Relaxed structures: C2/c MgGeO3(110) on Fddd RuAl2(111)

2 cells of MgGeO3(110) on 3 of RuAl2(111), with [001] along [10-1]; the film is strained by +4.2% and −3.3% in the plane and +0.2% along its normal. The learned potential PET-MAD placed the film on the substrate, for up to three pairs of terminations. DFT then relaxed up to 6 Å on each side of the interface, with the rest of the substrate held and the rest of the film rigid, and the same atoms of each slab alone.

The interface (72 Al, 24 Ge, 24 Mg, 72 O and 36 Ru atoms), relaxed in r2SCAN+rVV10:
228
Lattice="1.1943 4.8304 0 -12.6745 4.8304 0 0 0 56" pbc="T T F"
Al -6.563 2.941 7.156
Al -1.94 2.941 7.156
Al -9.991 7.772 7.156
Al -8.68 5.03 7.776
Al -4.057 5.03 7.776
Al 0.566 5.03 7.776
Ru -4.286 2.543 8.205
Ru 0.337 2.543 8.205
Ru -7.715 7.374 8.205
Ru -11.191 4.467 9.175
Ru -6.568 4.467 9.175
Ru -1.945 4.467 9.175
Al -1.963 1.862 9.425
Al -10.014 6.693 9.425
Al -5.391 6.693 9.425
Al -8.915 3.951 10.28
Al -4.292 3.951 10.28
Al 0.331 3.951 10.28
Al -12.306 6.208 10.649
Al -7.683 6.208 10.649
Al -3.06 6.208 10.649
Al -6.574 3.358 11.551
Al -1.951 3.358 11.551
Al -10.003 8.188 11.551
Ru -2.001 0.806 11.887
Ru -10.052 5.637 11.887
Ru -5.429 5.637 11.887
Ru -4.315 2.799 12.781
Ru 0.308 2.799 12.781
Ru -7.744 7.629 12.781
Al -12.421 5.08 13.071
Al -7.798 5.08 13.071
Al -3.175 5.08 13.071
Al -2.058 2.241 13.99
Al -10.109 7.071 13.99
Al -5.486 7.071 13.99
Al -10.078 4.5 14.327
Al -5.455 4.5 14.327
Al -0.832 4.5 14.327
Al -4.337 1.661 15.246
Al 0.286 1.661 15.246
Al -7.766 6.492 15.246
Ru -7.821 3.942 15.537
Ru -3.198 3.943 15.537
Ru -11.249 8.773 15.537
Ru -2.08 1.103 16.456
Ru -10.132 5.934 16.456
Ru -5.509 5.934 16.456
Al -5.564 3.385 16.746
Al -0.941 3.385 16.746
Al -8.992 8.215 16.746
Al -12.498 5.376 17.665
Al -7.875 5.376 17.665
Al -3.252 5.376 17.665
Al -3.22 2.805 18.002
Al -11.272 7.636 18.002
Al -6.649 7.636 18.002
Al -10.155 4.796 18.921
Al -5.532 4.796 18.921
Al -0.909 4.796 18.921
Ru -5.586 2.247 19.212
Ru -0.963 2.247 19.212
Ru -9.015 7.077 19.212
Ru -7.897 4.239 20.13
Ru -3.275 4.239 20.13
Ru -11.326 9.069 20.13
Al -3.329 1.689 20.421
Al -11.381 6.519 20.421
Al -6.758 6.519 20.421
Al -5.641 3.68 21.34
Al -1.018 3.68 21.34
Al -9.069 8.511 21.34
Al -0.986 1.11 21.677
Al -9.037 5.94 21.677
Al -4.414 5.94 21.677
Al -7.92 3.101 22.596
Al -3.297 3.101 22.596
Al -11.349 7.932 22.596
Ru -11.403 5.382 22.886
Ru -6.78 5.382 22.886
Ru -2.157 5.382 22.886
Ru -5.652 2.557 23.773
Ru -1.03 2.552 23.79
Ru -9.092 7.38 23.769
Al -9.153 4.836 24.087
Al 0.113 4.821 24.105
Al -4.51 4.859 24.171
Al -3.483 1.976 25.03
Al -11.456 6.802 24.992
Al -6.756 6.81 25.025
Al -6.79 4.258 25.326
Al -2.16 4.236 25.364
Al -10.235 9.035 25.367
Al -1.092 1.518 26.179
Al -9.106 6.343 26.199
Ru -9.161 3.734 26.414
Ru -4.568 3.653 26.59
Ru 0.139 3.709 26.575
Al -4.459 6.165 26.568
Ru -11.384 5.707 27.333
Ru -6.861 5.627 27.521
Ru -2.08 5.687 27.45
Al -7.166 3.131 27.67
Al -2.399 3.203 27.781
Al -10.293 7.993 27.925
Al -9.113 5.141 28.422
Al -1.065 0.605 28.45
Al -5.068 4.346 28.912
O -9.963 7.952 29.799
Ge -2.367 5.422 29.95
O -4.201 5.373 30.062
O -1.34 0.596 30.173
Mg -5.563 6.726 30.224
O -8.28 3.215 30.496
Mg -11.427 8.971 30.616
O -5.498 3.377 30.657
O -2.373 3.728 30.879
Ge -8.669 7.538 30.889
O -11.732 5.756 31.171
Mg -1.078 2.049 31.472
Mg -7.158 4.502 31.458
O -8.835 5.861 31.489
O -3.486 1.534 31.645
Ge -3.955 3.267 31.636
O -6.002 5.971 32.016
O 0.338 3.36 32.115
Ge -10.448 5.456 32.225
O -9.103 8.479 32.397
O -1.129 1.147 33.342
O -7.401 3.639 33.324
O -4.17 3.835 33.276
Ge -6.044 6.698 33.545
Ge 0.26 4.22 33.578
O -10.573 6.234 33.728
O -1.368 3.8 34.229
Mg -3.034 5.178 34.183
O -7.656 6.268 34.24
Mg -9.358 7.637 34.317
O -4.757 6.419 34.686
O -11.128 8.851 34.734
Ge -1.531 2.108 34.799
Ge -7.846 4.576 34.797
O -3.181 1.789 35.128
O -9.457 4.21 35.213
Mg -4.743 3.057 35.466
Mg -11.08 5.473 35.466
O -0.19 1.899 35.905
O -6.527 4.315 35.905
O -3.537 4.522 36.2
O -9.874 6.938 36.2
Mg -5.321 5.778 36.64
Mg -11.658 8.194 36.64
O -0.601 4.644 36.944
O -6.938 7.059 36.944
Ge -2.233 4.311 37.344
Ge -8.57 6.726 37.344
O -5.263 2.379 37.38
O -11.601 4.794 37.38
Mg -0.68 1.216 37.816
Mg -7.017 3.631 37.816
O -2.403 2.624 37.932
O -8.74 5.039 37.932
O 0.628 2.57 38.454
O -5.709 4.985 38.454
Ge -4.026 2.178 38.594
Ge -10.363 4.593 38.594
O -2.644 5.238 38.838
O -8.982 7.653 38.838
O 0.296 5.103 39.729
O -6.042 7.518 39.729
Ge 0.484 3.333 39.973
Ge -5.853 5.748 39.973
O -4.168 2.94 40.113
O -10.506 5.355 40.113
O -1.139 2.885 40.632
O -7.477 5.3 40.632
Mg -2.864 4.297 40.752
Mg -9.201 6.712 40.752
Ge -1.311 1.199 41.223
Ge -7.649 3.614 41.223
O -4.616 5.551 41.189
O -10.954 7.966 41.189
O -1.748 5.697 41.626
O -8.085 8.112 41.626
Mg -4.561 2.15 41.928
Mg -10.898 4.565 41.928
O -0.008 0.992 42.367
O -6.345 3.407 42.367
O -3.355 3.615 42.663
O -9.692 6.03 42.663
Mg -5.139 4.871 43.102
Mg -11.476 7.286 43.102
O -0.419 3.736 43.406
O -6.756 6.152 43.406
Ge -2.038 3.397 43.779
Ge -8.375 5.813 43.779
O -3.911 6.342 43.863
O -10.248 8.757 43.863
Mg -0.526 0.301 44.341
Mg -6.864 2.716 44.341
O -2.218 1.719 44.377
O -8.555 4.134 44.377
O -5.625 4.121 44.951
Ge -2.647 6.134 45.039
O -11.962 6.536 44.951
Ge -8.984 8.549 45.039
O -2.447 4.367 45.234
O -8.784 6.783 45.234
O 0.317 4.223 46.279
O -6.02 6.638 46.279
O -3.922 2.094 46.548
Ge 0.598 2.444 46.495
O -10.26 4.51 46.548
Ge -5.739 4.859 46.495
Mg -2.625 3.534 47.059
Mg -8.962 5.949 47.059
O -1.003 2.046 47.263
O -7.341 4.461 47.263
O -4.339 4.58 47.469
O -10.677 6.995 47.469
Ge 0.001 5.155 47.855
Ge -6.337 7.57 47.855
O -1.698 4.945 48.221
Mg -3.48 6.14 48.188
O -8.036 7.36 48.221
Mg -9.817 8.555 48.188
O -5.022 7.129 48.834
O -11.36 9.544 48.834

The strained slab of C2/c MgGeO3(110) alone (24 Ge, 24 Mg and 72 O atoms), relaxed in r2SCAN+rVV10:
120
Lattice="1.1943 4.8304 0 -12.6745 4.8304 0 0 0 33.6" pbc="T T F"
O -3.696 5.618 7.243
O -10.033 8.034 7.243
O -0.692 5.387 7.863
Mg -5.243 6.605 7.893
O -7.029 7.802 7.863
Mg -11.58 9.02 7.893
Ge -2.388 5.17 8.23
Ge -8.725 7.585 8.23
O -5.58 3.33 8.622
O -11.917 5.746 8.622
O -2.581 3.449 8.814
O -8.918 5.864 8.814
Mg -0.96 1.959 9.037
Mg -7.297 4.374 9.037
O 0.334 3.405 9.535
O -6.003 5.82 9.535
Ge -4.177 3.047 9.591
Ge -10.514 5.462 9.591
O -2.697 6.099 9.81
O -9.034 8.514 9.81
O -1.152 1.123 10.86
O -7.489 3.538 10.861
O -4.276 3.79 11.131
Ge 0.258 4.187 11.053
O -10.613 6.205 11.131
Ge -6.08 6.602 11.053
O -1.367 3.761 11.705
O -7.704 6.177 11.705
Mg -3.043 5.194 11.754
Mg -9.38 7.609 11.754
O -4.797 6.402 12.208
O -11.134 8.818 12.208
Ge -1.546 2.088 12.327
Ge -7.883 4.503 12.327
O -3.168 1.756 12.723
O -9.505 4.171 12.722
Mg -4.752 3.042 12.972
Mg -11.089 5.457 12.972
O -0.199 1.884 13.411
O -6.536 4.299 13.411
O -3.546 4.506 13.707
O -9.883 6.922 13.707
Mg -5.33 5.763 14.146
Mg -11.667 8.178 14.146
O -0.61 4.628 14.45
O -6.947 7.043 14.45
Ge -2.242 4.295 14.85
Ge -8.579 6.71 14.85
O -5.272 2.363 14.886
O -11.61 4.778 14.886
Mg -0.689 1.2 15.322
Mg -7.026 3.615 15.322
O -2.412 2.608 15.438
O -8.749 5.023 15.438
O 0.619 2.554 15.961
O -5.718 4.97 15.961
Ge -4.035 2.162 16.1
Ge -10.372 4.577 16.1
O -2.653 5.222 16.344
O -8.991 7.637 16.344
O 0.287 5.087 17.235
O -6.051 7.503 17.235
Ge 0.475 3.317 17.479
Ge -5.862 5.732 17.479
O -4.177 2.924 17.619
O -10.515 5.339 17.619
O -1.148 2.869 18.138
O -7.486 5.285 18.138
Mg -2.873 4.281 18.258
Mg -9.21 6.696 18.258
Ge -1.32 1.183 18.729
Ge -7.658 3.598 18.729
O -4.625 5.535 18.695
O -10.963 7.95 18.695
O -1.757 5.681 19.132
O -8.094 8.096 19.132
Mg -4.57 2.134 19.434
Mg -10.907 4.549 19.434
O -0.017 0.976 19.874
O -6.354 3.391 19.874
O -3.364 3.599 20.169
O -9.701 6.014 20.169
Mg -5.148 4.855 20.609
Mg -11.485 7.27 20.609
O -0.428 3.72 20.912
O -6.765 6.136 20.912
Ge -2.047 3.381 21.285
Ge -8.384 5.797 21.285
O -3.92 6.326 21.369
O -10.257 8.741 21.369
Mg -0.535 0.285 21.847
Mg -6.872 2.7 21.847
O -2.227 1.703 21.884
O -8.564 4.118 21.884
O -5.634 4.105 22.457
Ge -2.656 6.118 22.545
O -11.971 6.52 22.457
Ge -8.993 8.533 22.545
O -2.456 4.351 22.74
O -8.793 6.767 22.74
O 0.308 4.207 23.785
O -6.029 6.622 23.785
Ge 0.589 2.428 24.002
Ge -5.748 4.843 24.002
O -3.931 2.079 24.054
O -10.268 4.494 24.054
Mg -2.634 3.518 24.565
Mg -8.971 5.933 24.565
O -1.012 2.03 24.77
O -7.35 4.445 24.77
O -4.348 4.564 24.975
O -10.685 6.979 24.975
Ge -0.008 5.139 25.362
Ge -6.346 7.554 25.362
O -1.707 4.929 25.727
Mg -3.489 6.124 25.694
O -8.045 7.344 25.727
Mg -9.826 8.539 25.694
O -5.031 7.113 26.34
O -11.369 9.528 26.34
